Relaxed structures from a DFT study of CpH adsorbed on Si-terminated TiSi(210) (axes b < c < a)

They can include metastable forms and reference structures, such as a clean host or a free molecule. Learned potentials proposed many of the starting structures, and made any amorphous part.

A slab (C5H6Si32Ti32), relaxed in rev-vdW-DF2 with the first 36 atoms held:
75
Lattice="10.9641 0 0 -4.5495 8.8918 0 0 0 25" pbc="T T F"
Si -0.157 1.901 6
Si 4.657 3.206 6
Si -2.432 6.347 6
Si 2.382 7.652 6
Ti 2.087 3.151 6.142
Ti 6.984 4.295 6.142
Ti -0.188 7.597 6.142
Ti 4.709 8.741 6.142
Ti 1.447 0.019 6.636
Ti 6.344 1.162 6.636
Ti -0.828 4.465 6.636
Ti 4.069 5.608 6.636
Si 3.774 1.107 6.778
Si 8.588 2.413 6.778
Si 1.499 5.553 6.778
Si 6.313 6.859 6.778
Si 8.401 0.67 8.426
Si 2.251 1.975 8.426
Si 6.126 5.116 8.426
Si -0.024 6.421 8.426
Ti -0.319 1.92 8.568
Ti 4.578 3.064 8.568
Ti -2.594 6.366 8.568
Ti 2.303 7.51 8.568
Ti 7.73 3.234 9.062
Ti 1.663 4.377 9.062
Ti 5.455 7.68 9.062
Ti -0.612 8.823 9.062
Si 6.182 1.181 9.204
Si -0.907 4.322 9.204
Si 3.907 5.627 9.204
Si -3.182 8.768 9.204
Si -0.155 0.744 10.852
Si 3.72 3.885 10.852
Si -2.43 5.19 10.852
Si 1.445 8.331 10.852
Ti 8.231 0.711 11.021
Ti 2.164 1.825 11.044
Ti 5.958 5.128 11.043
Ti -0.101 6.279 11.041
Ti 5.333 2.006 11.511
Ti -0.755 3.127 11.527
Ti 3.045 6.439 11.497
Ti -3.021 7.583 11.51
Si 1.513 4.343 11.622
Si 5.354 7.581 11.599
Si -0.758 8.805 11.623
Si 7.635 3.127 11.699
Ti -2.534 5.176 13.327
Ti 1.303 8.375 13.344
Ti -0.263 0.638 13.387
Ti 3.616 3.929 13.352
Si 3.865 8.343 13.354
Si 1.326 2.757 13.531
Si -0.972 7.209 13.534
Si 6.195 3.937 13.554
Ti 0.737 5.382 13.728
Ti 5.601 6.364 13.742
Ti 2.949 0.857 13.769
Ti 7.956 1.895 14.037
Si 5.235 1.856 14.164
Si -0.875 3.459 14.175
Si 3.024 6.306 14.197
Si -3.219 7.67 14.19
H 10.285 0.327 15.627
C 9.475 1.084 15.608
C -1.205 2.542 15.897
C 8.166 0.798 16.112
H 3.172 8.696 16.146
C 7.508 1.988 16.433
H -0.243 2.679 16.414
H 8.218 4.082 16.366
C 8.536 3.078 16.687
H 6.505 2.025 16.857
H 8.754 3.138 17.773

A slab (C5H6Si32Ti32), relaxed in rev-vdW-DF2 with the first 36 atoms held:
75
Lattice="10.9641 0 0 -4.5495 8.8918 0 0 0 25" pbc="T T F"
Si -0.157 1.901 6
Si 4.657 3.206 6
Si -2.432 6.347 6
Si 2.382 7.652 6
Ti 2.087 3.151 6.142
Ti 6.984 4.295 6.142
Ti -0.188 7.597 6.142
Ti 4.709 8.741 6.142
Ti 1.447 0.019 6.636
Ti 6.344 1.162 6.636
Ti -0.828 4.465 6.636
Ti 4.069 5.608 6.636
Si 3.774 1.107 6.778
Si 8.588 2.413 6.778
Si 1.499 5.553 6.778
Si 6.313 6.859 6.778
Si 8.401 0.67 8.426
Si 2.251 1.975 8.426
Si 6.126 5.116 8.426
Si -0.024 6.421 8.426
Ti -0.319 1.92 8.568
Ti 4.578 3.064 8.568
Ti -2.594 6.366 8.568
Ti 2.303 7.51 8.568
Ti 7.73 3.234 9.062
Ti 1.663 4.377 9.062
Ti 5.455 7.68 9.062
Ti -0.612 8.823 9.062
Si 6.182 1.181 9.204
Si -0.907 4.322 9.204
Si 3.907 5.627 9.204
Si -3.182 8.768 9.204
Si -0.155 0.744 10.852
Si 3.72 3.885 10.852
Si -2.43 5.19 10.852
Si 1.445 8.331 10.852
Ti 8.231 0.711 11.03
Ti 2.169 1.823 11.038
Ti 5.957 5.14 11.041
Ti -0.105 6.274 11.04
Ti 5.321 2.002 11.504
Ti -0.757 3.129 11.522
Ti 3.042 6.438 11.501
Ti -3.024 7.581 11.5
Si 1.513 4.345 11.611
Si 5.346 7.589 11.613
Si -0.761 8.797 11.617
Si 7.627 3.132 11.682
Ti 3.6 3.932 13.349
Ti -2.522 5.136 13.343
Ti 1.295 8.371 13.345
Ti -0.281 0.668 13.39
Si 3.858 8.344 13.405
Si 1.325 2.75 13.489
Si 6.178 3.926 13.535
Si -0.985 7.197 13.526
Ti 0.701 5.349 13.721
Ti 2.933 0.842 13.753
Ti 5.582 6.353 13.751
Ti 7.924 1.9 13.932
Si 5.219 1.848 14.164
Si 2.989 6.306 14.208
Si -3.24 7.656 14.172
Si -0.881 3.357 14.255
C 9.144 0.81 15.917
H 0.386 1.202 15.921
H 4.475 8.629 16.065
C -0.915 2.974 16.212
C 8.072 1.705 16.254
C 8.569 3.006 16.347
H 7.032 1.419 16.406
C -0.556 1.504 16.41
H 7.983 3.901 16.559
H -0.346 3.72 16.779
H -0.436 1.28 17.493

A slab (C5H6Si32Ti32), relaxed in rev-vdW-DF2 with the first 36 atoms held:
75
Lattice="10.9641 0 0 -4.5495 8.8918 0 0 0 25" pbc="T T F"
Si -0.157 1.901 6
Si 4.657 3.206 6
Si -2.432 6.347 6
Si 2.382 7.652 6
Ti 2.087 3.151 6.142
Ti 6.984 4.295 6.142
Ti -0.188 7.597 6.142
Ti 4.709 8.741 6.142
Ti 1.447 0.019 6.636
Ti 6.344 1.162 6.636
Ti -0.828 4.465 6.636
Ti 4.069 5.608 6.636
Si 3.774 1.107 6.778
Si 8.588 2.413 6.778
Si 1.499 5.553 6.778
Si 6.313 6.859 6.778
Si 8.401 0.67 8.426
Si 2.251 1.975 8.426
Si 6.126 5.116 8.426
Si -0.024 6.421 8.426
Ti -0.319 1.92 8.568
Ti 4.578 3.064 8.568
Ti -2.594 6.366 8.568
Ti 2.303 7.51 8.568
Ti 7.73 3.234 9.062
Ti 1.663 4.377 9.062
Ti 5.455 7.68 9.062
Ti -0.612 8.823 9.062
Si 6.182 1.181 9.204
Si -0.907 4.322 9.204
Si 3.907 5.627 9.204
Si -3.182 8.768 9.204
Si -0.155 0.744 10.852
Si 3.72 3.885 10.852
Si -2.43 5.19 10.852
Si 1.445 8.331 10.852
Ti 8.232 0.695 11.047
Ti 2.172 1.823 11.037
Ti 5.953 5.146 11.032
Ti -0.102 6.268 11.036
Ti 5.317 2.002 11.509
Ti -0.752 3.142 11.512
Ti 3.047 6.446 11.506
Ti -3.019 7.588 11.497
Si 7.616 3.143 11.627
Si 1.517 4.345 11.622
Si -0.753 8.794 11.62
Si 5.353 7.574 11.668
Ti 3.58 3.918 13.346
Ti -0.219 0.642 13.355
Ti -2.496 5.092 13.352
Ti 1.315 8.373 13.352
Si 1.3 2.729 13.528
Si 6.168 3.932 13.496
Si -0.963 7.181 13.518
Si 3.9 8.368 13.532
Ti 2.942 0.837 13.758
Ti 7.861 1.909 13.765
Ti 0.65 5.273 13.759
Ti 5.598 6.361 13.905
Si 5.238 1.852 14.192
Si -0.946 3.19 14.194
Si 2.927 6.285 14.161
Si -3.192 7.662 14.152
H 5.257 4.739 16.254
H 8.031 5.022 16.357
C 5.897 5.59 16.486
H 4.467 7.257 16.487
C 5.478 6.887 16.653
C 7.288 5.464 17.047
C 6.564 7.674 17.228
H -4.451 8.746 17.416
C -3.339 6.863 17.461
H 7.27 4.784 17.923
H -2.372 7.162 17.862

A slab (C5H6Si32Ti32), relaxed in rev-vdW-DF2 with the first 36 atoms held:
75
Lattice="10.9641 0 0 -4.5495 8.8918 0 0 0 25" pbc="T T F"
Si -0.157 1.901 6
Si 4.657 3.206 6
Si -2.432 6.347 6
Si 2.382 7.652 6
Ti 2.087 3.151 6.142
Ti 6.984 4.295 6.142
Ti -0.188 7.597 6.142
Ti 4.709 8.741 6.142
Ti 1.447 0.019 6.636
Ti 6.344 1.162 6.636
Ti -0.828 4.465 6.636
Ti 4.069 5.608 6.636
Si 3.774 1.107 6.778
Si 8.588 2.413 6.778
Si 1.499 5.553 6.778
Si 6.313 6.859 6.778
Si 8.401 0.67 8.426
Si 2.251 1.975 8.426
Si 6.126 5.116 8.426
Si -0.024 6.421 8.426
Ti -0.319 1.92 8.568
Ti 4.578 3.064 8.568
Ti -2.594 6.366 8.568
Ti 2.303 7.51 8.568
Ti 7.73 3.234 9.062
Ti 1.663 4.377 9.062
Ti 5.455 7.68 9.062
Ti -0.612 8.823 9.062
Si 6.182 1.181 9.204
Si -0.907 4.322 9.204
Si 3.907 5.627 9.204
Si -3.182 8.768 9.204
Si -0.155 0.744 10.852
Si 3.72 3.885 10.852
Si -2.43 5.19 10.852
Si 1.445 8.331 10.852
Ti 8.231 0.694 11.034
Ti 2.165 1.819 11.029
Ti 5.959 5.141 11.037
Ti -0.101 6.273 11.039
Ti 5.327 2.012 11.486
Ti -0.745 3.134 11.499
Ti 3.038 6.438 11.522
Ti -3.007 7.612 11.514
Si 7.626 3.134 11.615
Si 1.522 4.33 11.621
Si 5.343 7.582 11.625
Si -0.758 8.831 11.694
Ti -0.244 0.621 13.346
Ti 3.6 3.927 13.344
Ti -2.471 5.041 13.344
Si -0.948 7.111 13.434
Ti 1.319 8.324 13.366
Si 1.333 2.691 13.51
Si 6.19 3.91 13.523
Si 3.894 8.35 13.534
Ti 7.875 1.899 13.755
Ti 0.667 5.239 13.755
Ti 5.553 6.324 13.752
Ti 2.918 0.759 14.105
Si 5.277 1.813 14.104
Si -0.914 3.165 14.175
Si 2.95 6.264 14.207
Si -3.227 7.524 14.19
H 0.11 0.541 15.97
C -2.51 8.309 16.047
C 1.956 1.757 16.212
C -1.147 8.858 16.221
H 1.602 2.778 16.346
C 3.288 1.366 16.404
H -0.258 8.261 16.402
C 1.088 0.544 16.485
H -2.649 7.325 16.511
H 4.12 2.036 16.613
H 0.871 0.474 17.574

A slab (C5H6Si32Ti32), relaxed in rev-vdW-DF2 with the first 36 atoms held:
75
Lattice="10.9641 0 0 -4.5495 8.8918 0 0 0 25" pbc="T T F"
Si -0.157 1.901 6
Si 4.657 3.206 6
Si -2.432 6.347 6
Si 2.382 7.652 6
Ti 2.087 3.151 6.142
Ti 6.984 4.295 6.142
Ti -0.188 7.597 6.142
Ti 4.709 8.741 6.142
Ti 1.447 0.019 6.636
Ti 6.344 1.162 6.636
Ti -0.828 4.465 6.636
Ti 4.069 5.608 6.636
Si 3.774 1.107 6.778
Si 8.588 2.413 6.778
Si 1.499 5.553 6.778
Si 6.313 6.859 6.778
Si 8.401 0.67 8.426
Si 2.251 1.975 8.426
Si 6.126 5.116 8.426
Si -0.024 6.421 8.426
Ti -0.319 1.92 8.568
Ti 4.578 3.064 8.568
Ti -2.594 6.366 8.568
Ti 2.303 7.51 8.568
Ti 7.73 3.234 9.062
Ti 1.663 4.377 9.062
Ti 5.455 7.68 9.062
Ti -0.612 8.823 9.062
Si 6.182 1.181 9.204
Si -0.907 4.322 9.204
Si 3.907 5.627 9.204
Si -3.182 8.768 9.204
Si -0.155 0.744 10.852
Si 3.72 3.885 10.852
Si -2.43 5.19 10.852
Si 1.445 8.331 10.852
Ti 8.231 0.711 11.021
Ti 2.164 1.824 11.044
Ti 5.958 5.128 11.043
Ti -0.101 6.279 11.041
Ti 5.333 2.006 11.51
Ti -0.755 3.127 11.528
Ti 3.045 6.439 11.497
Ti -3.021 7.583 11.51
Si 1.513 4.343 11.622
Si 5.353 7.581 11.599
Si -0.758 8.805 11.623
Si 7.634 3.127 11.699
Ti -2.535 5.175 13.327
Ti 1.303 8.375 13.344
Ti -0.264 0.638 13.387
Ti 3.616 3.928 13.352
Si 3.865 8.343 13.354
Si 1.325 2.757 13.53
Si -0.973 7.209 13.533
Si 6.194 3.936 13.554
Ti 0.737 5.382 13.727
Ti 5.601 6.364 13.742
Ti 2.948 0.857 13.768
Ti 7.952 1.894 14.036
Si 5.234 1.856 14.163
Si -0.876 3.459 14.179
Si 3.023 6.305 14.198
Si -3.219 7.669 14.189
H 10.286 0.329 15.629
C 9.477 1.087 15.61
C -1.204 2.544 15.901
C 8.167 0.799 16.112
H 3.178 8.695 16.144
C 7.506 1.988 16.432
H -0.244 2.682 16.422
H 8.215 4.083 16.366
C 8.534 3.078 16.688
H 6.503 2.024 16.855
H 8.748 3.139 17.774
